Relaxed point defects in Zn4Te3Se (P-43m)

Each is one defect in a periodic cell, named by the atoms that it adds and removes. Nearby atoms may have rearranged, and its site needn't be the most stable one. Unless it was free, the lattice is the bulk crystal's, which may come from another functional.

One interstitial Fe atom (FeSe6Te18Zn24, charge +1, atomic moments summing to 2.9 μB), relaxed in r2SCAN+rVV10:
49
Lattice="-5.9743 -5.9743 5.9743 -5.9743 5.9743 5.9743 -5.9743 0 -11.9485" pbc="T T T"
Te -8.955 -0.005 -8.953
Zn -7.423 1.43 -7.395
Te -8.978 -2.985 -5.964
Se -5.97 0.002 -5.981
Te -8.962 2.993 -5.979
Zn -10.538 -4.617 -4.56
Zn -7.397 -1.377 -4.553
Zn -10.532 1.448 -4.563
Zn -13.379 -1.412 -4.541
Zn -4.544 1.431 -4.536
Te -11.936 -2.995 -2.983
Fe -8.961 -3.001 -2.985
Te -5.981 -2.991 -2.984
Te -14.933 0.005 -2.984
Te -8.959 0.039 -2.985
Te -2.989 0.007 -2.99
Te -11.961 2.981 -2.993
Te -5.959 2.981 -2.978
Zn -10.52 -1.377 -1.416
Zn -4.534 -1.412 -1.424
Zn -13.381 1.433 -1.436
Zn -7.387 1.448 -1.406
Zn -10.536 4.504 -1.422
Te -8.945 -2.986 -0.007
Se -11.953 0.002 0.006
Se -5.959 0.011 0.008
Te -8.958 2.992 0.008
Zn -13.356 -1.47 1.427
Zn -1.466 -1.454 1.435
Zn -7.38 -1.408 1.446
Zn -10.502 1.431 1.424
Zn -4.526 1.445 1.457
Zn -7.41 4.541 1.453
Te -5.974 -2.994 2.989
Te -14.934 -0.051 2.989
Te -8.966 -0.005 2.982
Te -5.971 2.99 2.989
Zn -7.412 -4.533 4.541
Zn -10.478 -1.456 4.546
Zn -4.568 -1.408 4.53
Zn -7.417 1.445 4.523
Zn -13.357 1.359 4.566
Te -8.941 -2.994 5.997
Se -11.931 -0.024 5.981
Se -5.985 0.011 5.97
Te -8.976 2.978 5.959
Se -5.989 5.951 5.97
Zn -10.51 1.443 7.412
Zn -10.508 -1.433 10.501

One interstitial Fe atom (FeSe6Te18Zn24, charge +3, atomic moments summing to 4.5 μB), relaxed in r2SCAN+rVV10:
49
Lattice="-5.9743 -5.9743 5.9743 -5.9743 5.9743 5.9743 -5.9743 0 -11.9485" pbc="T T T"
Te -8.939 -0.015 -8.941
Zn -7.435 1.425 -7.384
Se -5.938 0.028 -6.004
Te -8.959 2.991 -5.959
Te -8.988 -2.987 -5.933
Zn -10.631 -4.654 -4.633
Zn -7.329 -1.346 -4.613
Zn -10.556 1.44 -4.581
Zn -4.554 1.439 -4.521
Te -11.92 -2.984 -2.995
Fe -8.96 -3.013 -2.994
Te -6.001 -2.986 -2.978
Te -14.917 -0.003 -2.963
Te -8.96 -0.021 -2.981
Te -3.007 0 -3.008
Te -11.949 2.988 -2.995
Te -5.972 2.987 -2.976
Zn -13.366 1.435 -1.451
Zn -4.527 -1.376 -1.389
Zn -7.362 1.444 -1.382
Zn -10.54 4.5 -1.423
Zn -10.581 -1.358 -1.35
Te -8.925 -2.989 -0.033
Se -11.98 0.023 0.029
Se -5.947 0.028 0.022
Te -8.961 2.993 -0.007
Zn -13.353 -1.472 1.429
Zn -10.488 1.422 1.412
Zn -7.349 -1.377 1.453
Zn -4.51 1.449 1.475
Zn -7.415 4.522 1.467
Te -5.974 -2.995 2.989
Te -14.935 0.02 2.987
Te -8.981 -0.016 2.97
Te -5.972 2.979 2.987
Zn -7.434 -4.528 4.522
Zn -10.466 -1.471 4.547
Zn -4.597 -1.379 4.525
Zn -7.437 1.45 4.503
Zn -4.53 4.516 4.515
Zn -13.267 1.32 4.635
Te -8.989 2.971 5.947
Se -6.03 5.913 5.927
Te -8.932 -3.001 6.005
Se -11.89 -0.06 6.024
Se -5.996 0.031 5.953
Zn -7.418 -1.371 7.366
Zn -10.487 1.446 7.434
Zn -7.458 4.502 7.404

One interstitial Cl atom (ClSe6Te18Zn24, charge -1), relaxed in r2SCAN+rVV10:
49
Lattice="-5.9743 -5.9743 5.9743 -5.9743 5.9743 5.9743 -5.9743 0 -11.9485" pbc="T T T"
Te -8.966 -0.044 -8.916
Zn -7.429 1.461 -7.378
Zn -10.519 4.527 -7.358
Te -9.212 -3.014 -5.962
Se -6.005 0.109 -5.936
Te -8.989 2.96 -5.942
Zn -10.525 1.362 -4.574
Zn -10.596 -4.611 -4.489
Zn -7.444 -1.538 -4.52
Zn -4.562 1.464 -4.514
Te -11.962 2.968 -3.169
Te -11.999 -3.013 -2.987
Te -3.038 -0.055 -2.975
Te -8.988 -0.035 -2.962
Te -14.95 -0.021 -2.941
Te -5.976 2.952 -2.923
Te -6.017 -3.024 -2.748
Zn -10.539 -1.5 -1.435
Zn -7.381 1.359 -1.416
Zn -13.394 1.5 -1.402
Zn -10.532 4.445 -1.383
Zn -4.562 -1.45 -1.337
Te -8.986 -3.011 0.023
Se -11.973 -0.185 0.029
Se -0.058 -0.009 -0.02
Cl -11.976 2.943 0.027
Te -8.764 2.961 0.049
Se -5.974 -0.022 0.083
Zn -1.468 -1.435 1.398
Zn -13.399 -1.51 1.49
Zn -7.468 -1.452 1.451
Zn -4.542 1.411 1.512
Zn -10.561 1.484 1.45
Zn -7.343 4.518 1.517
Te -6.042 -3.016 2.973
Te -14.961 -0.044 3.019
Te -9.01 -0.026 3.007
Te -5.969 2.949 3.076
Zn -7.474 -4.567 4.519
Zn -4.651 -1.443 4.519
Zn -10.529 -1.456 4.584
Zn -13.434 1.354 4.639
Zn -7.475 1.407 4.555
Te -8.992 -3.029 6.005
Se -11.932 -0.027 6.045
Se -6.049 -0.031 5.971
Te -8.989 2.957 6.011
Zn -7.46 -1.459 7.433
Zn -10.518 1.416 7.465

One interstitial Cl atom (ClSe6Te18Zn24, charge +1), loosely relaxed in r2SCAN+rVV10:
49
Lattice="-5.9743 -5.9743 5.9743 -5.9743 5.9743 5.9743 -5.9743 0 -11.9485" pbc="T T T"
Te -8.858 0.03 -8.896
Zn -7.215 1.533 -7.447
Zn -10.494 4.46 -7.373
Te -8.716 -2.096 -6.821
Se -5.783 0.131 -5.993
Te -8.87 2.951 -6.005
Zn -7.343 -1.213 -4.678
Zn -10.413 1.43 -4.565
Zn -13.401 4.437 -4.507
Zn -10.646 -4.943 -4.311
Te -11.805 -2.96 -3.115
Te -6.062 -2.985 -3.119
Te -8.918 -0.014 -3.003
Te -11.847 2.921 -2.992
Te -2.973 -0.055 -2.946
Te -14.98 -0.025 -2.936
Te -5.921 2.947 -2.938
Zn -13.111 1.134 -1.575
Zn -10.358 -1.538 -1.454
Zn -4.63 -1.474 -1.503
Zn -7.404 1.432 -1.428
Zn -10.49 4.402 -1.278
Te -8.859 -3.037 0.004
Se -11.806 -0.179 0.011
Se -5.994 -0.036 0.002
Te -8.926 2.881 0.108
Cl -14.622 1.683 0.542
Zn -7.442 -1.417 1.442
Zn -10.386 -4.489 1.505
Zn -13.339 -1.511 1.471
Zn -10.51 1.349 1.497
Zn -4.655 1.4 1.454
Zn -7.394 4.529 1.456
Te -6.07 -3.024 2.996
Te -5.997 2.957 3.032
Te -8.975 -0.056 3.064
Te -14.889 -0.226 3.164
Zn -13.334 1.399 4.511
Zn -7.439 -4.593 4.593
Zn -10.496 -1.5 4.622
Zn -5.065 -1.281 4.571
Zn -7.546 1.521 4.555
Se -11.925 -0.022 6.004
Te -9.078 3.022 6.003
Se -6.011 5.85 5.983
Te -8.969 -3.084 6.066
Se -6.161 0.158 6.088
Zn -7.479 -1.455 7.45
Zn -10.524 1.431 7.445

One interstitial Cl atom (ClSe6Te18Zn24, charge +3), loosely relaxed in r2SCAN+rVV10:
49
Lattice="-5.9743 -5.9743 5.9743 -5.9743 5.9743 5.9743 -5.9743 0 -11.9485" pbc="T T T"
Te -8.931 0.132 -8.958
Zn -7.575 1.742 -7.442
Zn -4.99 -0.522 -7.07
Se -11.902 -5.849 -5.985
Te -8.907 -2.851 -6.038
Te -9.089 3.217 -5.946
Se -6.334 0.512 -5.611
Zn -10.49 -4.35 -4.669
Zn -10.51 1.337 -4.749
Zn -13.328 -1.413 -4.581
Zn -7.5 -1.386 -4.43
Te -12.122 2.804 -3.161
Te -11.885 -2.945 -2.989
Te -5.898 -2.846 -3.009
Te -8.991 0.117 -2.953
Te -2.969 0.106 -3.007
Te -9.651 3.729 -2.246
Zn -7.287 -4.364 -1.457
Zn -10.468 -1.389 -1.458
Zn -4.389 -1.4 -1.434
Zn -7.19 1.317 -1.433
Zn -13.476 1.372 -1.345
Te -8.952 -2.954 -0.054
Se -11.901 0.049 -0.044
Se -5.838 -0.044 0.013
Te -8.778 2.779 0.187
Zn -7.364 -1.424 1.395
Zn -13.313 -1.329 1.353
Zn -1.435 -1.217 1.381
Zn -4.51 1.525 1.401
Zn -7.346 4.742 1.427
Zn -10.628 1.386 1.534
Zn -10.459 -4.266 1.6
Cl -14.508 0.515 2.559
Te -5.942 -2.953 2.94
Te -8.909 0.037 2.94
Te -5.983 3.068 2.918
Te -11.978 -2.774 3.095
Zn -4.509 -1.392 4.418
Zn -7.384 -4.428 4.516
Zn -7.369 1.488 4.484
Zn -10.426 -1.305 4.587
Se -5.97 -0.033 5.845
Se -11.931 0.112 5.916
Te -8.935 -2.921 5.955
Te -8.847 3.029 5.99
Zn -10.479 1.517 7.381
Te -8.931 0.031 8.897
Zn -10.581 -1.291 10.426

One interstitial Cl atom (ClSe6Te18Zn24, atomic moments summing to 0.6 μB), loosely relaxed in r2SCAN+rVV10:
49
Lattice="-5.9743 -5.9743 5.9743 -5.9743 5.9743 5.9743 -5.9743 0 -11.9485" pbc="T T T"
Zn -7.44 1.463 -7.417
Te -9 -2.648 -6.141
Te -8.943 2.997 -5.95
Se -11.987 0.1 -5.912
Se -6.033 0.069 -5.915
Zn -10.799 -4.17 -4.967
Zn -4.477 1.407 -4.552
Zn -13.369 -1.393 -4.458
Zn -7.48 -1.353 -4.486
Zn -10.508 1.508 -4.496
Te -11.891 -2.982 -2.953
Te -6.046 -2.971 -2.981
Te -3 -0.027 -3.002
Te -11.96 3.072 -2.971
Te -14.878 0.06 -2.888
Te -8.962 0.096 -2.936
Zn -10.461 -1.381 -1.427
Zn -4.583 -1.41 -1.438
Zn -16.474 -1.349 -1.369
Zn -7.401 1.517 -1.392
Zn -13.386 1.534 -1.323
Zn -7.295 -4.444 -1.227
Zn -10.662 4.508 -1.248
Se -0.185 0.07 -0.127
Te -8.959 -2.925 0.049
Se -11.889 0.008 0.023
Se -5.986 0.044 0.01
Te -8.97 2.947 0.147
Cl -15.024 0.338 1.104
Zn -1.468 -1.368 1.434
Zn -4.567 1.532 1.389
Zn -13.244 -1.54 1.468
Zn -7.418 -1.362 1.469
Zn -10.536 1.397 1.54
Zn -7.357 4.547 1.492
Te -2.998 0.129 2.905
Te -11.794 -3.051 3.041
Te -5.987 -2.899 3.011
Te -5.929 3.026 3.045
Te -8.94 0.042 3.066
Te -14.484 -0.487 3.746
Zn -4.627 -1.167 4.439
Zn -7.54 -4.438 4.455
Zn -10.508 -1.355 4.602
Zn -7.418 1.532 4.581
Te -8.954 -2.892 6.002
Te -8.99 3.052 5.997
Se -11.827 0.058 6.154
Zn -10.425 1.52 7.546

One interstitial Cl atom (ClSe6Te18Zn24, charge +2, atomic moments summing to 0.7 μB), loosely relaxed in r2SCAN+rVV10:
49
Lattice="-5.9743 -5.9743 5.9743 -5.9743 5.9743 5.9743 -5.9743 0 -11.9485" pbc="T T T"
Te -8.832 0.075 -8.929
Zn -7.21 1.57 -7.393
Zn -10.493 4.444 -7.381
Te -8.72 -1.822 -6.788
Se -5.742 0.154 -5.978
Te -8.916 2.942 -5.964
Zn -7.178 -1.148 -4.524
Zn -10.495 1.444 -4.521
Zn -13.375 4.449 -4.531
Zn -10.614 -4.903 -4.357
Te -11.801 -2.971 -3.108
Te -2.965 -0.096 -2.97
Te -8.943 -0.016 -3.02
Te -11.956 2.915 -2.901
Te -5.908 2.935 -2.943
Zn -10.355 -1.552 -1.454
Zn -4.611 -1.484 -1.494
Zn -13.169 1.039 -1.516
Zn -7.382 1.416 -1.44
Zn -10.49 4.427 -1.318
Te -8.829 -3.028 -0.008
Se -11.795 -0.208 0.023
Se -5.994 -0.052 -0.011
Te -8.926 2.882 0.054
Cl -14.645 1.777 0.378
Zn -4.697 1.432 1.412
Zn -7.381 4.491 1.431
Zn -10.326 -4.464 1.522
Zn -13.326 -1.532 1.471
Zn -7.428 -1.416 1.451
Zn -10.498 1.355 1.459
Te -12.004 2.958 2.877
Te -6.074 -3.058 3.007
Te -8.984 -0.059 3.048
Te -6.005 2.941 3.039
Te -14.879 -0.192 3.11
Zn -13.331 1.38 4.519
Zn -7.445 -4.656 4.586
Zn -10.495 -1.505 4.619
Zn -5.166 -1.342 4.625
Zn -7.568 1.513 4.551
Te -8.957 -3.113 6.043
Se -11.921 -0.037 6
Te -9.077 3.016 6.026
Se -5.986 5.844 5.98
Se -6.207 0.16 6.107
Zn -7.49 -1.495 7.45
Zn -10.524 1.405 7.45
Te -9.015 -0.068 8.993
